Relaxed surfaces of FeMoN2 (P63/mmc)

Miller indices refer to the conventional cell with roughly a = 2.9 Å, c = 10.9 Å. A slab's termination, or an adsorbate's site, needn't be the most stable one. Unless it was free, the lattice is the bulk crystal's, which may come from another functional.

A (10-13) slab (16 Fe, 16 Mo and 32 N atoms, net moment 4.3 μB), relaxed in RPBE:
64
Lattice="2.8845 0 0 0 26.6156 0 0 0 22.8372" pbc="T T F"
N 0 24.393 7.87
Fe 0 26.395 7.949
N 1.442 11.088 8.001
Mo 1.442 22.886 8.019
Mo 0 9.706 8.17
N 1.442 1.242 8.259
N 0 4.625 8.403
N 1.442 17.865 8.421
N 1.442 20.847 8.518
Fe 1.442 5.913 8.592
N 0 7.601 8.601
N 0 14.382 8.587
Fe 0 19.139 8.557
Fe 0 12.395 8.675
Mo 0 2.649 8.767
Mo 1.442 15.832 8.868
Fe 1.442 25.035 9.473
Mo 0 21.419 9.979
N 1.442 22.994 10.02
Mo 1.442 8.151 10.065
N 0 9.719 10.129
N 1.442 3.014 10.249
N 0 16.334 10.306
Fe 1.442 17.925 10.441
Fe 0 4.621 10.478
N 0 19.438 10.634
Mo 1.442 0.936 10.665
N 1.442 6.153 10.718
N 1.442 12.708 10.697
N 0 25.995 10.658
Mo 0 14.234 10.752
Fe 1.442 10.61 11.373
Fe 0 23.687 11.464
N 0 1.528 12.12
Mo 1.442 20.063 12.085
N 0 21.588 12.14
Mo 0 6.745 12.172
N 1.442 8.301 12.179
N 1.442 14.858 12.203
Fe 1.442 3.059 12.359
Fe 0 16.371 12.396
N 1.442 17.962 12.532
N 0 4.667 12.588
N 1.442 24.577 12.708
N 0 11.303 12.817
Mo 0 26.145 12.772
Mo 1.442 12.877 12.859
Fe 0 9.262 13.364
Mo 0 18.465 13.969
Mo 1.442 5.032 14.07
N 1.442 0.079 14.236
Fe 0 1.768 14.245
Fe 1.442 21.901 14.162
N 0 13.449 14.319
Fe 1.442 15.157 14.28
N 1.442 19.914 14.25
N 1.442 3.056 14.434
N 0 16.432 14.416
N 0 6.439 14.579
Mo 1.442 24.59 14.668
Mo 0 11.41 14.818
N 0 23.208 14.837
Fe 1.442 7.901 14.888
N 1.442 9.903 14.968

A (10-13) slab with O added as an adsorbate (32 Fe, 32 Mo, 64 N and 1 O atoms, net moment 7 μB), relaxed in RPBE with the first 74 atoms held:
129
Lattice="5.769 0 0 0 26.6156 0 0 0 22.8372" pbc="T T F"
N 0 24.393 6.62
N 2.885 24.393 6.62
Fe 0 26.395 6.699
Fe 2.885 26.395 6.699
N 1.442 11.088 6.751
N 4.327 11.088 6.751
Mo 1.442 22.886 6.769
Mo 4.327 22.886 6.769
Mo 0 9.706 6.92
Mo 2.885 9.706 6.92
N 1.442 1.242 7.009
N 4.327 1.242 7.009
N 0 4.625 7.153
N 2.885 4.625 7.153
N 1.442 17.865 7.171
N 4.327 17.865 7.171
Fe 1.442 5.913 7.342
Fe 4.327 5.913 7.342
N 0 14.382 7.337
N 2.885 14.382 7.337
Fe 0 19.139 7.307
Fe 2.885 19.139 7.307
N 1.442 20.847 7.268
N 4.327 20.847 7.268
N 0 7.601 7.351
N 2.885 7.601 7.351
Fe 0 12.395 7.425
Fe 2.885 12.395 7.425
Mo 0 2.649 7.517
Mo 2.885 2.649 7.517
Mo 1.442 15.832 7.618
Mo 4.327 15.832 7.618
Fe 1.442 25.035 8.223
Fe 4.327 25.035 8.223
Mo 0 21.419 8.729
Mo 2.885 21.419 8.729
Mo 1.442 8.151 8.815
Mo 4.327 8.151 8.815
N 1.442 22.994 8.77
N 4.327 22.994 8.77
N 0 9.719 8.879
N 2.885 9.719 8.879
N 1.442 3.014 8.999
N 4.327 3.014 8.999
N 0 16.334 9.056
N 2.885 16.334 9.056
Fe 0 4.621 9.228
Fe 2.885 4.621 9.228
Fe 1.442 17.925 9.191
Fe 4.327 17.925 9.191
Mo 1.442 0.936 9.415
Mo 4.327 0.936 9.415
N 1.442 12.708 9.447
N 4.327 12.708 9.447
N 0 19.438 9.384
N 2.885 19.438 9.384
N 0 25.995 9.408
N 2.885 25.995 9.408
N 1.442 6.153 9.468
N 4.327 6.153 9.468
Mo 0 14.234 9.502
Mo 2.885 14.234 9.502
Fe 1.442 10.61 10.123
Fe 4.327 10.61 10.123
Fe 0 23.687 10.214
Fe 2.885 23.687 10.214
Mo 1.442 20.063 10.835
Mo 4.327 20.063 10.835
Mo 0 6.745 10.922
Mo 2.885 6.745 10.922
N 1.442 8.301 10.929
N 4.327 8.301 10.929
N 0 21.588 10.89
N 2.885 21.588 10.89
N 2.887 1.526 10.869
N 5.767 1.526 10.869
N 1.442 14.854 10.953
N 4.327 14.854 10.955
Fe 1.442 3.055 11.11
Fe 4.327 3.06 11.103
Fe 0 16.367 11.147
Fe 2.885 16.367 11.147
N 2.886 4.665 11.338
N 5.768 4.665 11.338
N 1.442 17.963 11.281
N 4.327 17.962 11.279
N 1.442 24.577 11.459
N 4.327 24.576 11.458
Mo 0 26.144 11.522
Mo 2.885 26.144 11.522
N 2.887 11.311 11.578
N 5.767 11.311 11.578
Mo 1.442 12.872 11.606
Mo 4.327 12.853 11.606
Fe 0.036 9.305 12.053
Fe 2.848 9.305 12.053
Mo 0 18.462 12.718
Mo 2.885 18.462 12.718
Mo 1.442 5.017 12.824
Mo 4.327 5.029 12.819
Fe 1.442 21.897 12.928
Fe 4.327 21.901 12.906
N 1.442 0.081 12.987
N 4.327 0.075 12.986
Fe 0.008 1.764 12.998
Fe 2.876 1.764 12.998
N 2.902 13.452 13.036
N 5.751 13.452 13.036
Fe 4.327 15.144 13.041
Fe 1.442 15.166 13.037
N 1.442 19.912 13.002
N 4.327 19.913 12.999
N 1.442 3.062 13.199
N 4.327 3.051 13.173
N 2.891 16.432 13.166
N 5.762 16.432 13.166
N 2.896 6.432 13.336
N 5.757 6.432 13.336
N 1.442 9.733 13.429
Mo 1.442 24.59 13.418
Mo 4.327 24.588 13.417
Fe 1.442 7.797 13.581
Fe 4.327 7.95 13.6
N 0 23.207 13.586
N 2.884 23.207 13.586
Mo 0.028 11.432 13.656
Mo 2.857 11.432 13.656
N 4.327 9.995 13.751
O 1.442 11.875 14.932

A (10-13) slab (32 Fe, 32 Mo and 64 N atoms, net moment 8.4 μB), relaxed in RPBE with the first 74 atoms held:
128
Lattice="5.769 0 0 0 26.6156 0 0 0 22.8372" pbc="T T F"
N 0 24.393 6.62
N 2.885 24.393 6.62
Fe 0 26.395 6.699
Fe 2.885 26.395 6.699
N 1.442 11.088 6.751
N 4.327 11.088 6.751
Mo 1.442 22.886 6.769
Mo 4.327 22.886 6.769
Mo 0 9.706 6.92
Mo 2.885 9.706 6.92
N 1.442 1.242 7.009
N 4.327 1.242 7.009
N 0 4.625 7.153
N 2.885 4.625 7.153
N 1.442 17.865 7.171
N 4.327 17.865 7.171
Fe 1.442 5.913 7.342
Fe 4.327 5.913 7.342
N 0 14.382 7.337
N 2.885 14.382 7.337
Fe 0 19.139 7.307
Fe 2.885 19.139 7.307
N 1.442 20.847 7.268
N 4.327 20.847 7.268
N 0 7.601 7.351
N 2.885 7.601 7.351
Fe 0 12.395 7.425
Fe 2.885 12.395 7.425
Mo 0 2.649 7.517
Mo 2.885 2.649 7.517
Mo 1.442 15.832 7.618
Mo 4.327 15.832 7.618
Fe 1.442 25.035 8.223
Fe 4.327 25.035 8.223
Mo 0 21.419 8.729
Mo 2.885 21.419 8.729
Mo 1.442 8.151 8.815
Mo 4.327 8.151 8.815
N 1.442 22.994 8.77
N 4.327 22.994 8.77
N 0 9.719 8.879
N 2.885 9.719 8.879
N 1.442 3.014 8.999
N 4.327 3.014 8.999
N 0 16.334 9.056
N 2.885 16.334 9.056
Fe 0 4.621 9.228
Fe 2.885 4.621 9.228
Fe 1.442 17.925 9.191
Fe 4.327 17.925 9.191
Mo 1.442 0.936 9.415
Mo 4.327 0.936 9.415
N 1.442 12.708 9.447
N 4.327 12.708 9.447
N 0 19.438 9.384
N 2.885 19.438 9.384
N 0 25.995 9.408
N 2.885 25.995 9.408
N 1.442 6.153 9.468
N 4.327 6.153 9.468
Mo 0 14.234 9.502
Mo 2.885 14.234 9.502
Fe 1.442 10.61 10.123
Fe 4.327 10.61 10.123
Fe 0 23.687 10.214
Fe 2.885 23.687 10.214
Mo 1.442 20.063 10.835
Mo 4.327 20.063 10.835
Mo 0 6.745 10.922
Mo 2.885 6.745 10.922
N 1.442 8.301 10.929
N 4.327 8.301 10.929
N 0 21.588 10.89
N 2.885 21.588 10.89
N 0 1.523 10.872
N 2.884 1.523 10.872
N 1.442 14.859 10.953
N 4.327 14.859 10.953
Fe 1.442 3.056 11.109
Fe 4.327 3.057 11.107
Fe 0.007 16.376 11.151
Fe 2.877 16.376 11.151
N 0 4.666 11.338
N 2.885 4.666 11.338
N 1.442 17.977 11.299
N 4.327 17.963 11.283
N 1.442 24.559 11.465
N 4.327 24.576 11.46
Mo 0.001 26.138 11.525
Mo 2.884 26.138 11.525
N 0 11.304 11.566
N 2.884 11.304 11.566
Mo 1.442 12.879 11.609
Mo 4.327 12.878 11.608
Fe 0.001 9.262 12.115
Fe 2.884 9.262 12.115
Mo 2.895 18.479 12.729
Mo 5.759 18.479 12.729
Fe 4.327 21.952 12.662
Mo 1.442 5.028 12.821
Mo 4.327 5.027 12.82
N 1.442 0.068 12.993
N 4.327 0.063 12.992
Fe 0.002 1.762 12.995
Fe 2.882 1.762 12.995
Fe 1.442 15.164 13.029
Fe 4.327 15.158 13.03
N 1.442 19.935 13.03
N 4.327 19.936 12.982
N 2.885 13.451 13.069
N 5.768 13.451 13.069
N 1.442 3.056 13.185
N 4.327 3.052 13.181
N 2.889 16.436 13.162
N 5.765 16.436 13.162
N 0 6.435 13.334
N 2.885 6.435 13.334
Fe 1.442 21.86 13.42
Mo 1.442 24.568 13.413
Mo 4.327 24.563 13.425
Fe 1.442 7.898 13.639
Fe 4.327 7.899 13.638
Mo 0 11.411 13.567
Mo 2.885 11.411 13.567
N 2.894 23.184 13.642
N 5.76 23.184 13.642
N 1.442 9.902 13.715
N 4.327 9.902 13.714

A (10-13) slab with CO added as an adsorbate (1 C, 32 Fe, 32 Mo, 64 N and 1 O atoms, net moment 7.6 μB), relaxed in RPBE with the first 74 atoms held:
130
Lattice="5.769 0 0 0 26.6156 0 0 0 22.8372" pbc="T T F"
N 0 24.393 6.62
N 2.885 24.393 6.62
Fe 0 26.395 6.699
Fe 2.885 26.395 6.699
N 1.442 11.088 6.751
N 4.327 11.088 6.751
Mo 1.442 22.886 6.769
Mo 4.327 22.886 6.769
Mo 0 9.706 6.92
Mo 2.885 9.706 6.92
N 1.442 1.242 7.009
N 4.327 1.242 7.009
N 0 4.625 7.153
N 2.885 4.625 7.153
N 1.442 17.865 7.171
N 4.327 17.865 7.171
Fe 1.442 5.913 7.342
Fe 4.327 5.913 7.342
N 0 14.382 7.337
N 2.885 14.382 7.337
Fe 0 19.139 7.307
Fe 2.885 19.139 7.307
N 1.442 20.847 7.268
N 4.327 20.847 7.268
N 0 7.601 7.351
N 2.885 7.601 7.351
Fe 0 12.395 7.425
Fe 2.885 12.395 7.425
Mo 0 2.649 7.517
Mo 2.885 2.649 7.517
Mo 1.442 15.832 7.618
Mo 4.327 15.832 7.618
Fe 1.442 25.035 8.223
Fe 4.327 25.035 8.223
Mo 0 21.419 8.729
Mo 2.885 21.419 8.729
Mo 1.442 8.151 8.815
Mo 4.327 8.151 8.815
N 1.442 22.994 8.77
N 4.327 22.994 8.77
N 0 9.719 8.879
N 2.885 9.719 8.879
N 1.442 3.014 8.999
N 4.327 3.014 8.999
N 0 16.334 9.056
N 2.885 16.334 9.056
Fe 0 4.621 9.228
Fe 2.885 4.621 9.228
Fe 1.442 17.925 9.191
Fe 4.327 17.925 9.191
Mo 1.442 0.936 9.415
Mo 4.327 0.936 9.415
N 1.442 12.708 9.447
N 4.327 12.708 9.447
N 0 19.438 9.384
N 2.885 19.438 9.384
N 0 25.995 9.408
N 2.885 25.995 9.408
N 1.442 6.153 9.468
N 4.327 6.153 9.468
Mo 0 14.234 9.502
Mo 2.885 14.234 9.502
Fe 1.442 10.61 10.123
Fe 4.327 10.61 10.123
Fe 0 23.687 10.214
Fe 2.885 23.687 10.214
Mo 1.442 20.063 10.835
Mo 4.327 20.063 10.835
Mo 0 6.745 10.922
Mo 2.885 6.745 10.922
N 1.442 8.301 10.929
N 4.327 8.301 10.929
N 0 21.588 10.89
N 2.885 21.588 10.89
N 0 1.521 10.862
N 2.885 1.536 10.877
N 1.441 14.842 10.961
N 4.328 14.842 10.961
Fe 1.433 3.07 11.121
Fe 4.336 3.07 11.121
Fe 2.885 16.358 11.148
Fe 0 16.364 11.153
N 0 4.645 11.326
N 1.443 17.96 11.281
N 4.326 17.96 11.281
N 2.885 4.711 11.393
N 0 11.275 11.48
N 1.446 24.578 11.461
N 4.323 24.578 11.461
Mo 0 26.146 11.518
Mo 2.885 26.148 11.525
N 2.885 11.267 11.555
Mo 1.435 12.846 11.607
Mo 4.334 12.846 11.607
Fe 2.885 9.222 12.102
Fe 0 9.292 12.103
Mo 2.885 18.449 12.717
Mo 0 18.469 12.722
Mo 1.441 5.051 12.855
Mo 4.328 5.051 12.855
Fe 1.556 21.893 12.93
Fe 4.213 21.893 12.93
N 1.435 0.082 12.986
N 4.334 0.082 12.986
Fe 0 1.763 13
Fe 2.885 1.783 12.983
N 0 13.42 13.04
Fe 1.416 15.148 13.032
Fe 4.353 15.148 13.032
N 1.453 19.908 13.001
N 4.316 19.908 13.001
N 2.885 13.382 13.055
N 1.43 3.063 13.174
N 4.339 3.063 13.174
N 0 6.541 13.182
N 0 16.438 13.172
N 2.885 16.402 13.156
Mo 1.426 24.593 13.42
Mo 4.343 24.593 13.42
N 1.461 9.813 13.63
N 4.308 9.813 13.63
Mo 2.885 11.345 13.557
Mo 0 11.395 13.645
N 0 23.195 13.582
N 2.885 23.239 13.637
N 2.885 6.258 13.729
Fe 1.592 7.812 13.665
Fe 4.177 7.812 13.665
C 0 11.766 15.67
O 0 11.97 16.818

A (10-13) slab (32 Fe, 32 Mo and 64 N atoms, net moment 8.3 μB), relaxed in RPBE with the first 74 atoms held:
128
Lattice="5.769 0 0 0 26.6156 0 0 0 22.8372" pbc="T T F"
N 0 24.393 6.62
N 2.885 24.393 6.62
Fe 0 26.395 6.699
Fe 2.885 26.395 6.699
N 1.442 11.088 6.751
N 4.327 11.088 6.751
Mo 1.442 22.886 6.769
Mo 4.327 22.886 6.769
Mo 0 9.706 6.92
Mo 2.885 9.706 6.92
N 1.442 1.242 7.009
N 4.327 1.242 7.009
N 0 4.625 7.153
N 2.885 4.625 7.153
N 1.442 17.865 7.171
N 4.327 17.865 7.171
Fe 1.442 5.913 7.342
Fe 4.327 5.913 7.342
N 0 14.382 7.337
N 2.885 14.382 7.337
Fe 0 19.139 7.307
Fe 2.885 19.139 7.307
N 1.442 20.847 7.268
N 4.327 20.847 7.268
N 0 7.601 7.351
N 2.885 7.601 7.351
Fe 0 12.395 7.425
Fe 2.885 12.395 7.425
Mo 0 2.649 7.517
Mo 2.885 2.649 7.517
Mo 1.442 15.832 7.618
Mo 4.327 15.832 7.618
Fe 1.442 25.035 8.223
Fe 4.327 25.035 8.223
Mo 0 21.419 8.729
Mo 2.885 21.419 8.729
Mo 1.442 8.151 8.815
Mo 4.327 8.151 8.815
N 1.442 22.994 8.77
N 4.327 22.994 8.77
N 0 9.719 8.879
N 2.885 9.719 8.879
N 1.442 3.014 8.999
N 4.327 3.014 8.999
N 0 16.334 9.056
N 2.885 16.334 9.056
Fe 0 4.621 9.228
Fe 2.885 4.621 9.228
Fe 1.442 17.925 9.191
Fe 4.327 17.925 9.191
Mo 1.442 0.936 9.415
Mo 4.327 0.936 9.415
N 1.442 12.708 9.447
N 4.327 12.708 9.447
N 0 19.438 9.384
N 2.885 19.438 9.384
N 0 25.995 9.408
N 2.885 25.995 9.408
N 1.442 6.153 9.468
N 4.327 6.153 9.468
Mo 0 14.234 9.502
Mo 2.885 14.234 9.502
Fe 1.442 10.61 10.123
Fe 4.327 10.61 10.123
Fe 0 23.687 10.214
Fe 2.885 23.687 10.214
Mo 1.442 20.063 10.835
Mo 4.327 20.063 10.835
Mo 0 6.745 10.922
Mo 2.885 6.745 10.922
N 1.442 8.301 10.929
N 4.327 8.301 10.929
N 0 21.588 10.89
N 2.885 21.588 10.89
N 0 1.524 10.862
N 2.885 1.539 10.877
N 1.441 14.85 10.959
N 4.328 14.85 10.959
Fe 1.435 3.077 11.12
Fe 4.334 3.077 11.12
Fe 0 16.369 11.148
Fe 2.885 16.363 11.149
N 0 4.647 11.325
N 1.441 17.961 11.281
N 4.328 17.961 11.281
N 2.885 4.713 11.392
N 1.447 24.581 11.461
N 4.322 24.581 11.461
Mo 0 26.148 11.518
Mo 2.885 26.15 11.525
N 0 11.288 11.563
N 2.885 11.281 11.56
Mo 1.442 12.864 11.61
Mo 4.327 12.864 11.61
Fe 0 9.235 12.12
Fe 2.885 9.202 12.129
Mo 0 18.468 12.722
Mo 2.885 18.453 12.718
Mo 1.441 5.067 12.855
Mo 4.328 5.067 12.855
Fe 1.56 21.895 12.924
Fe 4.209 21.895 12.924
N 1.434 0.086 12.985
N 4.335 0.086 12.985
Fe 0 1.772 12.993
Fe 2.885 1.789 12.977
Fe 1.44 15.148 13.032
Fe 4.329 15.148 13.032
N 1.45 19.91 13.002
N 4.319 19.91 13.002
N 0 13.422 13.075
N 2.885 13.421 13.072
N 1.432 3.069 13.166
N 4.337 3.069 13.166
N 0 6.559 13.175
N 0 16.428 13.163
N 2.885 16.422 13.167
Mo 1.426 24.595 13.42
Mo 4.343 24.595 13.42
Mo 0 11.372 13.56
Mo 2.885 11.372 13.556
N 0 23.199 13.581
N 2.885 23.242 13.638
N 2.885 6.267 13.736
Fe 1.586 7.832 13.693
Fe 4.183 7.832 13.693
N 1.449 9.846 13.697
N 4.32 9.846 13.697

A (10-13) slab with CO added as an adsorbate (1 C, 32 Fe, 32 Mo, 64 N and 1 O atoms, net moment 7.6 μB), relaxed in RPBE with the first 74 atoms held:
130
Lattice="5.769 0 0 0 26.6156 0 0 0 22.8372" pbc="T T F"
N 0 24.393 6.62
N 2.885 24.393 6.62
Fe 0 26.395 6.699
Fe 2.885 26.395 6.699
N 1.442 11.088 6.751
N 4.327 11.088 6.751
Mo 1.442 22.886 6.769
Mo 4.327 22.886 6.769
Mo 0 9.706 6.92
Mo 2.885 9.706 6.92
N 1.442 1.242 7.009
N 4.327 1.242 7.009
N 0 4.625 7.153
N 2.885 4.625 7.153
N 1.442 17.865 7.171
N 4.327 17.865 7.171
Fe 1.442 5.913 7.342
Fe 4.327 5.913 7.342
N 0 14.382 7.337
N 2.885 14.382 7.337
Fe 0 19.139 7.307
Fe 2.885 19.139 7.307
N 1.442 20.847 7.268
N 4.327 20.847 7.268
N 0 7.601 7.351
N 2.885 7.601 7.351
Fe 0 12.395 7.425
Fe 2.885 12.395 7.425
Mo 0 2.649 7.517
Mo 2.885 2.649 7.517
Mo 1.442 15.832 7.618
Mo 4.327 15.832 7.618
Fe 1.442 25.035 8.223
Fe 4.327 25.035 8.223
Mo 0 21.419 8.729
Mo 2.885 21.419 8.729
Mo 1.442 8.151 8.815
Mo 4.327 8.151 8.815
N 1.442 22.994 8.77
N 4.327 22.994 8.77
N 0 9.719 8.879
N 2.885 9.719 8.879
N 1.442 3.014 8.999
N 4.327 3.014 8.999
N 0 16.334 9.056
N 2.885 16.334 9.056
Fe 0 4.621 9.228
Fe 2.885 4.621 9.228
Fe 1.442 17.925 9.191
Fe 4.327 17.925 9.191
Mo 1.442 0.936 9.415
Mo 4.327 0.936 9.415
N 1.442 12.708 9.447
N 4.327 12.708 9.447
N 0 19.438 9.384
N 2.885 19.438 9.384
N 0 25.995 9.408
N 2.885 25.995 9.408
N 1.442 6.153 9.468
N 4.327 6.153 9.468
Mo 0 14.234 9.502
Mo 2.885 14.234 9.502
Fe 1.442 10.61 10.123
Fe 4.327 10.61 10.123
Fe 0 23.687 10.214
Fe 2.885 23.687 10.214
Mo 1.442 20.063 10.835
Mo 4.327 20.063 10.835
Mo 0 6.745 10.922
Mo 2.885 6.745 10.922
N 1.442 8.301 10.929
N 4.327 8.301 10.929
N 0 21.588 10.89
N 2.885 21.588 10.89
N 0.001 1.516 10.866
N 2.884 1.531 10.88
N 1.442 14.843 10.961
N 4.327 14.844 10.962
Fe 1.432 3.067 11.123
Fe 4.339 3.066 11.123
Fe 0.011 16.366 11.157
Fe 2.874 16.366 11.153
N 0 4.644 11.327
N 1.443 17.974 11.298
N 4.325 17.961 11.282
N 2.884 4.709 11.392
N 0 11.275 11.48
N 1.444 24.559 11.466
N 4.326 24.576 11.461
Mo 0.001 26.137 11.523
Mo 2.883 26.141 11.525
N 2.885 11.269 11.555
Mo 1.435 12.848 11.607
Mo 4.334 12.847 11.606
Fe 2.884 9.224 12.102
Fe 0.001 9.292 12.102
Mo 2.895 18.471 12.727
Mo 5.758 18.476 12.728
Fe 4.317 21.95 12.671
Mo 1.441 5.048 12.855
Mo 4.327 5.048 12.854
N 1.438 0.069 12.991
N 4.331 0.066 12.99
Fe 0.001 1.76 12.996
Fe 2.883 1.773 12.981
N 0 13.421 13.038
Fe 4.346 15.148 13.03
Fe 1.424 15.154 13.03
N 1.445 19.932 13.027
N 4.324 19.931 12.981
N 2.885 13.388 13.055
N 1.432 3.061 13.173
N 4.336 3.059 13.172
N 0 6.539 13.186
N 2.89 16.412 13.154
N 5.764 16.436 13.169
Fe 1.448 21.859 13.421
Mo 1.44 24.569 13.413
Mo 4.329 24.566 13.425
N 1.462 9.813 13.63
N 4.308 9.813 13.63
Mo 2.885 11.347 13.556
Mo -0.001 11.394 13.645
N 2.894 23.19 13.647
N 5.76 23.184 13.639
N 2.884 6.257 13.73
Fe 1.59 7.81 13.663
Fe 4.178 7.809 13.661
C 5.767 11.772 15.668
O 5.765 11.98 16.815

A (10-13) slab with O added as an adsorbate (32 Fe, 32 Mo, 64 N and 1 O atoms, net moment 7 μB), relaxed in RPBE with the first 74 atoms held:
129
Lattice="5.769 0 0 0 26.6156 0 0 0 22.8372" pbc="T T F"
N 0 24.393 6.62
N 2.885 24.393 6.62
Fe 0 26.395 6.699
Fe 2.885 26.395 6.699
N 1.442 11.088 6.751
N 4.327 11.088 6.751
Mo 1.442 22.886 6.769
Mo 4.327 22.886 6.769
Mo 0 9.706 6.92
Mo 2.885 9.706 6.92
N 1.442 1.242 7.009
N 4.327 1.242 7.009
N 0 4.625 7.153
N 2.885 4.625 7.153
N 1.442 17.865 7.171
N 4.327 17.865 7.171
Fe 1.442 5.913 7.342
Fe 4.327 5.913 7.342
N 0 14.382 7.337
N 2.885 14.382 7.337
Fe 0 19.139 7.307
Fe 2.885 19.139 7.307
N 1.442 20.847 7.268
N 4.327 20.847 7.268
N 0 7.601 7.351
N 2.885 7.601 7.351
Fe 0 12.395 7.425
Fe 2.885 12.395 7.425
Mo 0 2.649 7.517
Mo 2.885 2.649 7.517
Mo 1.442 15.832 7.618
Mo 4.327 15.832 7.618
Fe 1.442 25.035 8.223
Fe 4.327 25.035 8.223
Mo 0 21.419 8.729
Mo 2.885 21.419 8.729
Mo 1.442 8.151 8.815
Mo 4.327 8.151 8.815
N 1.442 22.994 8.77
N 4.327 22.994 8.77
N 0 9.719 8.879
N 2.885 9.719 8.879
N 1.442 3.014 8.999
N 4.327 3.014 8.999
N 0 16.334 9.056
N 2.885 16.334 9.056
Fe 0 4.621 9.228
Fe 2.885 4.621 9.228
Fe 1.442 17.925 9.191
Fe 4.327 17.925 9.191
Mo 1.442 0.936 9.415
Mo 4.327 0.936 9.415
N 1.442 12.708 9.447
N 4.327 12.708 9.447
N 0 19.438 9.384
N 2.885 19.438 9.384
N 0 25.995 9.408
N 2.885 25.995 9.408
N 1.442 6.153 9.468
N 4.327 6.153 9.468
Mo 0 14.234 9.502
Mo 2.885 14.234 9.502
Fe 1.442 10.61 10.123
Fe 4.327 10.61 10.123
Fe 0 23.687 10.214
Fe 2.885 23.687 10.214
Mo 1.442 20.063 10.835
Mo 4.327 20.063 10.835
Mo 0 6.745 10.922
Mo 2.885 6.745 10.922
N 1.442 8.301 10.929
N 4.327 8.301 10.929
N 0 21.588 10.89
N 2.885 21.588 10.89
N 0.002 1.517 10.867
N 2.883 1.533 10.88
N 1.441 14.847 10.959
N 4.328 14.849 10.958
Fe 1.433 3.07 11.121
Fe 4.341 3.066 11.121
Fe 0.013 16.366 11.155
Fe 2.873 16.367 11.155
N 0.002 4.641 11.322
N 1.442 17.973 11.296
N 4.328 17.962 11.282
N 2.883 4.712 11.393
N 1.443 24.56 11.466
N 4.325 24.577 11.46
Mo 0.001 26.138 11.524
Mo 2.883 26.142 11.525
N 2.883 11.295 11.572
N 5.768 11.3 11.573
Mo 1.44 12.843 11.61
Mo 4.326 12.861 11.61
Fe 5.692 9.302 12.015
Fe 2.881 9.253 12.086
Mo 2.895 18.474 12.727
Mo 5.759 18.474 12.727
Fe 4.326 21.95 12.668
Mo 4.333 5.05 12.847
Mo 1.447 5.061 12.86
N 1.439 0.071 12.992
N 4.33 0.066 12.99
Fe 0.009 1.766 12.994
Fe 2.883 1.773 12.981
N 0.016 13.43 13.042
N 2.863 13.428 13.04
Fe 1.444 15.142 13.043
Fe 4.328 15.158 13.038
N 1.442 19.933 13.027
N 4.327 19.932 12.981
N 1.443 3.065 13.168
N 4.337 3.059 13.171
N 5.762 6.551 13.173
N 0.003 16.428 13.162
N 2.885 16.43 13.162
N 4.362 9.658 13.425
Fe 1.445 21.859 13.428
Mo 1.441 24.57 13.413
Mo 4.328 24.567 13.425
Fe 4.105 7.72 13.615
Mo 2.908 11.401 13.647
Mo 5.741 11.377 13.643
N 2.894 23.189 13.645
N 5.76 23.186 13.64
Fe 1.577 7.866 13.657
N 1.446 9.935 13.718
N 2.846 6.245 13.775
O 4.308 11.821 14.921
